Relaxed structures from a DFT study of the gas-phase reaction Al(CH3CH(CH3)O)(CH3)2 + cyclo[CH2SiH2CH2SiH2] → Al(CH2SiH2CH2SiH2CH3)(CH3CH(CH3)O)(CH3); second reactant: a molecular model of a carbosilane ring of two Si, surface modeled: a low-k organosilicate

They can include metastable forms and fragments. Learned potentials proposed many of the starting structures.

A free molecule (2 C, 8 H and 2 Si atoms, singlet), relaxed in ωB97X-D3(BJ):
12
pbc="F F F"
C -1.351 -0.139 0.06
H -2.22 0.528 0.003
H -1.699 -1.175 0.201
Si 0.04 0.279 1.269
H 0.051 1.724 1.621
H 0.079 -0.519 2.525
C 1.352 -0.139 -0.024
H 1.707 -1.176 0.095
H 2.217 0.526 -0.135
Si -0.04 -0.046 -1.299
H -0.062 1.267 -1.999
H -0.072 -1.131 -2.317

A free molecule (1 Al, 7 C, 21 H, 1 O and 2 Si atoms, singlet), relaxed in ωB97X-D3(BJ):
32
pbc="F F F"
Al -1.319 -0.227 0.112
C -1.741 0.621 1.819
H -2.422 -0.026 2.398
H -2.284 1.558 1.6
Si -0.258 1.017 2.849
H 0.634 1.982 2.147
H -0.604 1.626 4.167
C 0.709 -0.565 3.169
H 0.067 -1.255 3.742
H 1.596 -0.349 3.788
Si 1.257 -1.395 1.604
H 1.703 -2.797 1.824
H 0.041 -1.583 0.721
C 2.525 -0.417 0.663
H 3.458 -0.347 1.244
H 2.148 0.597 0.472
H 2.755 -0.889 -0.304
C -2.385 -1.674 -0.655
H -3.307 -1.287 -1.123
H -1.836 -2.232 -1.432
H -2.696 -2.399 0.117
C -0.943 0.61 -3.187
H -0.581 0.443 -4.214
H -1.727 -0.134 -2.977
H -1.393 1.614 -3.135
C 0.197 0.502 -2.175
H 0.627 -0.52 -2.246
C 1.305 1.507 -2.477
H 1.715 1.354 -3.488
H 0.906 2.532 -2.412
H 2.125 1.413 -1.751
O -0.275 0.721 -0.861

The reactants' complex (1 Al, 7 C, 21 H, 1 O and 2 Si atoms, singlet), relaxed in ωB97X-D3(BJ):
32
pbc="F F F"
Al 1.054 0.523 1.076
C 2.231 -0.784 1.922
H 1.913 -0.977 2.963
H 2.232 -1.757 1.405
H 3.274 -0.426 1.97
C 1.247 2.441 1.406
H 2.31 2.724 1.491
H 0.801 3.055 0.606
H 0.761 2.74 2.351
C -2.393 -1.125 1.166
H -2.155 -2.021 0.575
H -1.991 -1.268 2.183
H -3.489 -1.031 1.235
C -1.771 0.112 0.524
H -2.215 0.237 -0.483
C -2.067 1.377 1.327
H -1.629 2.263 0.845
H -3.153 1.535 1.421
H -1.648 1.296 2.345
O -0.385 -0.098 0.36
C 0.031 0.44 -2.671
H -0.567 1.087 -2.017
H 0.105 0.884 -3.672
Si -0.479 -1.388 -2.607
H -1.757 -1.688 -1.919
H -0.532 -1.977 -3.974
C 1.1 -1.897 -1.691
H 1.732 -2.65 -2.182
H 0.909 -2.184 -0.65
Si 1.646 -0.117 -1.9
H 2.044 0.612 -0.639
H 2.842 0.062 -2.765
